Relaxed structures from a DFT study of Al(C2H5)2I adsorbed on Al-terminated θ-CuAl2(001)

They can include metastable forms and reference structures, such as a clean host or a free molecule. Learned potentials proposed many of the starting structures, and made any amorphous part.

A slab (Al65C4Cu24H10I), relaxed in rev-vdW-DF2 with the first 48 atoms held:
104
Lattice="12.0884 0 0 0 12.0884 0 0 0 25" pbc="T T F"
Al 3.979 0.957 6
Al 10.023 0.957 6
Al 0.957 2.065 6
Al 7.001 2.065 6
Al 5.088 3.979 6
Al 11.132 3.979 6
Al 2.065 5.088 6
Al 8.11 5.088 6
Al 3.979 7.001 6
Al 10.023 7.001 6
Al 0.957 8.11 6
Al 7.001 8.11 6
Al 5.088 10.023 6
Al 11.132 10.023 6
Al 2.065 11.132 6
Al 8.11 11.132 6
Cu 0 0 7.218
Cu 6.044 0 7.218
Cu 3.022 3.022 7.218
Cu 9.066 3.022 7.218
Cu 0 6.044 7.218
Cu 6.044 6.044 7.218
Cu 3.022 9.066 7.218
Cu 9.066 9.066 7.218
Al 2.065 0.957 8.435
Al 8.11 0.957 8.435
Al 5.088 2.065 8.435
Al 11.132 2.065 8.435
Al 0.957 3.979 8.435
Al 7.001 3.979 8.435
Al 3.979 5.088 8.435
Al 10.023 5.088 8.435
Al 2.065 7.001 8.435
Al 8.11 7.001 8.435
Al 5.088 8.11 8.435
Al 11.132 8.11 8.435
Al 0.957 10.023 8.435
Al 7.001 10.023 8.435
Al 3.979 11.132 8.435
Al 10.023 11.132 8.435
Cu 0 0 9.653
Cu 6.044 0 9.653
Cu 3.022 3.022 9.653
Cu 9.066 3.022 9.653
Cu 0 6.044 9.653
Cu 6.044 6.044 9.653
Cu 3.022 9.066 9.653
Cu 9.066 9.066 9.653
Al 3.977 0.954 10.825
Al 10.008 0.961 10.82
Al 0.953 2.07 10.815
Al 6.991 2.085 10.806
Al 5.108 3.968 10.805
Al 11.156 3.957 10.792
Al 2.092 5.1 10.814
Al 3.983 6.985 10.82
Al 10.007 6.987 10.818
Al 0.95 8.123 10.819
Al 6.98 8.133 10.792
Al 5.092 10.018 10.816
Al 11.145 10.017 10.818
Al 2.081 11.147 10.813
Al 8.122 11.159 10.814
Al 8.105 5.084 10.867
Cu 12.086 0.008 12.123
Cu 3.022 3.019 12.121
Cu 9.052 3.054 12.138
Cu 6.076 6.028 12.138
Cu 0.027 6.053 12.114
Cu 3.03 9.062 12.124
Cu 9.074 9.095 12.112
Cu 6.042 12.087 12.121
Al 2.093 0.925 13.105
Al 8.105 0.974 13.125
Al 5.157 2.134 13.057
Al 11.146 2.096 13.111
Al 0.926 3.945 13.09
Al 3.998 5.08 13.126
Al 10.05 5.128 13.066
Al 2.149 6.94 13.082
Al 8.144 7.034 13.073
Al 5.117 8.12 13.113
Al 11.181 8.162 13.088
Al 0.945 10.011 13.109
Al 6.965 9.989 13.088
Al 3.947 11.159 13.104
Al 9.965 11.216 13.081
Al 7.007 3.983 13.278
H 0.37 6.662 15.518
H 9.475 9.487 15.473
Al 9.227 6.215 15.565
H 11.148 4.467 15.871
I 7.337 4.296 16.023
H 7.417 8.038 15.988
C 10.873 5.41 16.375
C 8.408 7.826 16.425
C 0.008 6.324 16.505
C 9.252 9.104 16.483
H 0.854 5.815 16.998
H 10.219 8.94 16.983
H 8.737 9.914 17.026
H 11.874 7.23 17.09
H 10.519 5.107 17.38
H 8.2 7.463 17.452

A slab (Al65C4Cu24H10I), relaxed in rev-vdW-DF2 with the first 48 atoms held:
104
Lattice="12.0884 0 0 0 12.0884 0 0 0 25" pbc="T T F"
Al 3.979 0.957 6
Al 10.023 0.957 6
Al 0.957 2.065 6
Al 7.001 2.065 6
Al 5.088 3.979 6
Al 11.132 3.979 6
Al 2.065 5.088 6
Al 8.11 5.088 6
Al 3.979 7.001 6
Al 10.023 7.001 6
Al 0.957 8.11 6
Al 7.001 8.11 6
Al 5.088 10.023 6
Al 11.132 10.023 6
Al 2.065 11.132 6
Al 8.11 11.132 6
Cu 0 0 7.218
Cu 6.044 0 7.218
Cu 3.022 3.022 7.218
Cu 9.066 3.022 7.218
Cu 0 6.044 7.218
Cu 6.044 6.044 7.218
Cu 3.022 9.066 7.218
Cu 9.066 9.066 7.218
Al 2.065 0.957 8.435
Al 8.11 0.957 8.435
Al 5.088 2.065 8.435
Al 11.132 2.065 8.435
Al 0.957 3.979 8.435
Al 7.001 3.979 8.435
Al 3.979 5.088 8.435
Al 10.023 5.088 8.435
Al 2.065 7.001 8.435
Al 8.11 7.001 8.435
Al 5.088 8.11 8.435
Al 11.132 8.11 8.435
Al 0.957 10.023 8.435
Al 7.001 10.023 8.435
Al 3.979 11.132 8.435
Al 10.023 11.132 8.435
Cu 0 0 9.653
Cu 6.044 0 9.653
Cu 3.022 3.022 9.653
Cu 9.066 3.022 9.653
Cu 0 6.044 9.653
Cu 6.044 6.044 9.653
Cu 3.022 9.066 9.653
Cu 9.066 9.066 9.653
Al 3.973 0.94 10.819
Al 9.997 0.929 10.787
Al 0.942 2.082 10.816
Al 7.004 2.08 10.82
Al 5.114 3.966 10.813
Al 2.089 5.107 10.792
Al 8.13 5.099 10.804
Al 3.974 6.994 10.816
Al 10.013 6.982 10.808
Al 0.942 8.107 10.825
Al 7 8.111 10.828
Al 5.104 10.006 10.811
Al 11.145 9.998 10.816
Al 2.078 11.134 10.817
Al 8.112 11.133 10.817
Al 11.127 3.986 10.864
Cu 6.051 0.003 12.125
Cu 3.05 3.007 12.114
Cu 9.093 3.037 12.132
Cu 6.044 6.048 12.121
Cu 12.069 6.016 12.142
Cu 3.016 9.055 12.124
Cu 9.065 9.065 12.124
Cu 0.006 12.065 12.111
Al 11.167 2.046 13.05
Al 2.122 0.889 13.077
Al 8.142 0.942 13.11
Al 5.174 2.127 13.08
Al 0.99 3.948 13.064
Al 7.02 3.988 13.127
Al 3.951 5.114 13.091
Al 8.185 6.925 13.06
Al 2.083 6.963 13.109
Al 5.114 8.142 13.103
Al 11.136 8.105 13.123
Al 0.908 9.961 13.101
Al 6.969 9.995 13.106
Al 3.974 11.13 13.113
Al 9.991 11.163 13.093
Al 10.029 5.071 13.289
H 3.428 2.418 15.532
Al 0.212 2.848 15.526
H 10.702 0.797 15.837
H 0.306 0.322 15.946
H 2.143 4.59 15.925
I 10.324 4.653 16.038
C 11.674 1.099 16.265
C 1.829 3.643 16.396
C 3.015 2.68 16.521
H 2.731 1.733 17.009
H 3.842 3.114 17.108
H 1.458 3.925 17.401
C 11.582 1.153 17.799
H 10.846 1.901 18.133
H 11.274 0.184 18.223
H 0.458 1.418 18.259

A slab (Al65C4Cu24H10I), relaxed in rev-vdW-DF2 with the first 48 atoms held:
104
Lattice="12.0884 0 0 0 12.0884 0 0 0 25" pbc="T T F"
Al 3.979 0.957 6
Al 10.023 0.957 6
Al 0.957 2.065 6
Al 7.001 2.065 6
Al 5.088 3.979 6
Al 11.132 3.979 6
Al 2.065 5.088 6
Al 8.11 5.088 6
Al 3.979 7.001 6
Al 10.023 7.001 6
Al 0.957 8.11 6
Al 7.001 8.11 6
Al 5.088 10.023 6
Al 11.132 10.023 6
Al 2.065 11.132 6
Al 8.11 11.132 6
Cu 0 0 7.218
Cu 6.044 0 7.218
Cu 3.022 3.022 7.218
Cu 9.066 3.022 7.218
Cu 0 6.044 7.218
Cu 6.044 6.044 7.218
Cu 3.022 9.066 7.218
Cu 9.066 9.066 7.218
Al 2.065 0.957 8.435
Al 8.11 0.957 8.435
Al 5.088 2.065 8.435
Al 11.132 2.065 8.435
Al 0.957 3.979 8.435
Al 7.001 3.979 8.435
Al 3.979 5.088 8.435
Al 10.023 5.088 8.435
Al 2.065 7.001 8.435
Al 8.11 7.001 8.435
Al 5.088 8.11 8.435
Al 11.132 8.11 8.435
Al 0.957 10.023 8.435
Al 7.001 10.023 8.435
Al 3.979 11.132 8.435
Al 10.023 11.132 8.435
Cu 0 0 9.653
Cu 6.044 0 9.653
Cu 3.022 3.022 9.653
Cu 9.066 3.022 9.653
Cu 0 6.044 9.653
Cu 6.044 6.044 9.653
Cu 3.022 9.066 9.653
Cu 9.066 9.066 9.653
Al 3.956 0.925 10.78
Al 10.013 0.947 10.815
Al 0.94 2.082 10.804
Al 6.987 2.079 10.816
Al 5.089 3.971 10.807
Al 11.133 3.964 10.812
Al 2.102 5.125 10.778
Al 8.101 5.089 10.828
Al 9.989 6.98 10.781
Al 6.965 8.125 10.779
Al 5.074 10.001 10.805
Al 11.144 9.99 10.774
Al 8.124 11.14 10.815
Al 3.987 7.035 10.89
Al 0.968 8.092 10.875
Al 2.07 11.104 10.854
Cu 0.002 0.023 12.113
Cu 6.076 0.003 12.104
Cu 3.013 3.004 12.089
Cu 9.055 3.023 12.134
Cu 6.019 6.04 12.142
Cu 12.05 6.035 12.096
Cu 9.028 9.07 12.095
Cu 2.979 9.015 12.337
Al 3.899 5.09 13.049
Al 6.878 9.925 13.006
Al 2.114 0.924 13.063
Al 8.188 0.891 13.088
Al 5.072 2.052 13.1
Al 11.172 2.12 13.096
Al 6.928 3.911 13.095
Al 0.946 3.969 13.085
Al 9.962 5.131 13.093
Al 8.108 6.994 13.081
Al 11.04 8.07 13.111
Al 0.741 9.974 13.059
Al 10.037 11.112 13.113
Al 4.013 11.213 13.086
Al 1.956 6.831 13.247
Al 5.113 8.004 13.352
Al 3.126 8.972 14.867
H 5.228 6.789 15.287
C 4.86 7.802 15.552
H 1.378 11.66 15.573
H 6.896 8.58 15.765
I 1.21 7.167 15.966
H 4.044 7.518 16.25
H 3.778 11.111 16.167
C 5.944 8.574 16.319
C 2.983 10.356 16.3
H 5.668 9.625 16.487
C 1.627 11.048 16.459
H 0.81 10.321 16.593
H 3.237 9.805 17.225
H 6.136 8.115 17.302
H 1.613 11.728 17.326

A slab (Al65C4Cu24H10I), relaxed in rev-vdW-DF2 with the first 48 atoms held:
104
Lattice="12.0884 0 0 0 12.0884 0 0 0 25" pbc="T T F"
Al 3.979 0.957 6
Al 10.023 0.957 6
Al 0.957 2.065 6
Al 7.001 2.065 6
Al 5.088 3.979 6
Al 11.132 3.979 6
Al 2.065 5.088 6
Al 8.11 5.088 6
Al 3.979 7.001 6
Al 10.023 7.001 6
Al 0.957 8.11 6
Al 7.001 8.11 6
Al 5.088 10.023 6
Al 11.132 10.023 6
Al 2.065 11.132 6
Al 8.11 11.132 6
Cu 0 0 7.218
Cu 6.044 0 7.218
Cu 3.022 3.022 7.218
Cu 9.066 3.022 7.218
Cu 0 6.044 7.218
Cu 6.044 6.044 7.218
Cu 3.022 9.066 7.218
Cu 9.066 9.066 7.218
Al 2.065 0.957 8.435
Al 8.11 0.957 8.435
Al 5.088 2.065 8.435
Al 11.132 2.065 8.435
Al 0.957 3.979 8.435
Al 7.001 3.979 8.435
Al 3.979 5.088 8.435
Al 10.023 5.088 8.435
Al 2.065 7.001 8.435
Al 8.11 7.001 8.435
Al 5.088 8.11 8.435
Al 11.132 8.11 8.435
Al 0.957 10.023 8.435
Al 7.001 10.023 8.435
Al 3.979 11.132 8.435
Al 10.023 11.132 8.435
Cu 0 0 9.653
Cu 6.044 0 9.653
Cu 3.022 3.022 9.653
Cu 9.066 3.022 9.653
Cu 0 6.044 9.653
Cu 6.044 6.044 9.653
Cu 3.022 9.066 9.653
Cu 9.066 9.066 9.653
Al 3.952 0.933 10.784
Al 10.006 0.928 10.799
Al 6.985 2.064 10.825
Al 5.081 3.961 10.823
Al 11.143 3.96 10.794
Al 2.073 5.098 10.81
Al 8.12 5.103 10.816
Al 3.967 6.99 10.822
Al 10.024 7.01 10.835
Al 7.009 8.123 10.819
Al 0.948 8.152 10.791
Al 5.11 10.018 10.813
Al 2.054 11.126 10.847
Al 8.121 11.134 10.793
Al 0.957 2.052 10.855
Al 11.15 10.053 10.865
Cu 12.079 0.017 12.129
Cu 9.032 3.011 12.119
Cu 6.03 6.04 12.132
Cu 12.078 6.077 12.113
Cu 3.065 9.064 12.097
Cu 6.034 12.079 12.122
Cu 2.969 2.976 12.161
Cu 9.114 9.082 12.153
Al 8.203 0.825 13.04
Al 11.3 8.241 13.049
Al 5.07 2.062 13.096
Al 11.111 2.104 13.083
Al 6.924 3.922 13.09
Al 0.866 3.99 13.064
Al 3.898 5.122 13.091
Al 9.992 5.099 13.096
Al 2.069 7.025 13.115
Al 8.141 6.968 13.106
Al 5.177 8.179 13.083
Al 7.046 10.035 13.137
Al 3.89 11.226 13.056
Al 1.137 10.11 13.287
Al 10.11 11.1 13.337
Al 1.958 0.948 13.385
H 1.364 2.212 15.062
Al 1.453 11.348 15.542
C 1.72 1.354 15.676
H 3.9 1.641 15.652
H 3.931 9.444 15.951
I 10.786 11.156 16.072
C 3.049 1.727 16.349
H 0.9 1.34 16.424
H 4.456 11.018 16.568
H 3.039 2.764 16.722
C 3.844 10.132 16.808
C 2.376 10.498 17.082
H 3.268 1.068 17.201
H 1.803 9.585 17.321
H 4.319 9.635 17.67
H 2.296 11.143 17.975

A slab (Al65C4Cu24H10I), relaxed in rev-vdW-DF2 with the first 48 atoms held:
104
Lattice="12.0884 0 0 0 12.0884 0 0 0 25" pbc="T T F"
Al 3.979 0.957 6
Al 10.023 0.957 6
Al 0.957 2.065 6
Al 7.001 2.065 6
Al 5.088 3.979 6
Al 11.132 3.979 6
Al 2.065 5.088 6
Al 8.11 5.088 6
Al 3.979 7.001 6
Al 10.023 7.001 6
Al 0.957 8.11 6
Al 7.001 8.11 6
Al 5.088 10.023 6
Al 11.132 10.023 6
Al 2.065 11.132 6
Al 8.11 11.132 6
Cu 0 0 7.218
Cu 6.044 0 7.218
Cu 3.022 3.022 7.218
Cu 9.066 3.022 7.218
Cu 0 6.044 7.218
Cu 6.044 6.044 7.218
Cu 3.022 9.066 7.218
Cu 9.066 9.066 7.218
Al 2.065 0.957 8.435
Al 8.11 0.957 8.435
Al 5.088 2.065 8.435
Al 11.132 2.065 8.435
Al 0.957 3.979 8.435
Al 7.001 3.979 8.435
Al 3.979 5.088 8.435
Al 10.023 5.088 8.435
Al 2.065 7.001 8.435
Al 8.11 7.001 8.435
Al 5.088 8.11 8.435
Al 11.132 8.11 8.435
Al 0.957 10.023 8.435
Al 7.001 10.023 8.435
Al 3.979 11.132 8.435
Al 10.023 11.132 8.435
Cu 0 0 9.653
Cu 6.044 0 9.653
Cu 3.022 3.022 9.653
Cu 9.066 3.022 9.653
Cu 0 6.044 9.653
Cu 6.044 6.044 9.653
Cu 3.022 9.066 9.653
Cu 9.066 9.066 9.653
Al 10.008 0.95 10.818
Al 3.975 0.953 10.814
Al 0.945 2.092 10.812
Al 6.984 2.083 10.81
Al 5.09 3.979 10.827
Al 11.148 3.981 10.816
Al 2.079 5.11 10.805
Al 8.115 5.095 10.813
Al 3.961 6.993 10.807
Al 10.003 6.982 10.793
Al 6.976 8.124 10.816
Al 5.085 10.008 10.824
Al 11.145 10.005 10.82
Al 8.114 11.144 10.818
Al 2.087 11.156 10.791
Al 0.959 8.104 10.867
Cu 12.079 0.026 12.116
Cu 3.028 3.027 12.121
Cu 9.068 3.032 12.121
Cu 6.047 6.045 12.122
Cu 0.019 6.07 12.129
Cu 2.99 9.051 12.146
Cu 9.044 9.076 12.113
Cu 6.038 12.084 12.123
Al 2.103 0.93 13.083
Al 8.114 0.955 13.112
Al 5.121 2.092 13.104
Al 11.188 2.149 13.08
Al 6.974 3.949 13.103
Al 0.961 3.993 13.123
Al 10.013 5.12 13.102
Al 3.912 5.165 13.06
Al 8.147 6.969 13.088
Al 5.077 8.111 13.127
Al 11.102 8.132 13.082
Al 0.915 10.05 13.062
Al 6.935 9.971 13.099
Al 3.95 11.151 13.108
Al 9.96 11.189 13.083
Al 2.052 7.003 13.285
H 11.705 0.43 15.47
Al 11.925 9.262 15.554
H 1.74 11.105 15.739
H 9.367 9.25 15.823
H 9.867 6.733 15.924
I 1.609 7.248 16.035
C 0.807 10.864 16.277
C 12.027 0.026 16.446
C 10.184 8.841 16.445
C 9.889 7.383 16.815
H 0.476 0.837 16.966
H 11.111 11.907 17.023
H 8.914 7.277 17.317
H 1.134 10.49 17.267
H 10.201 9.465 17.36
H 10.655 6.971 17.489
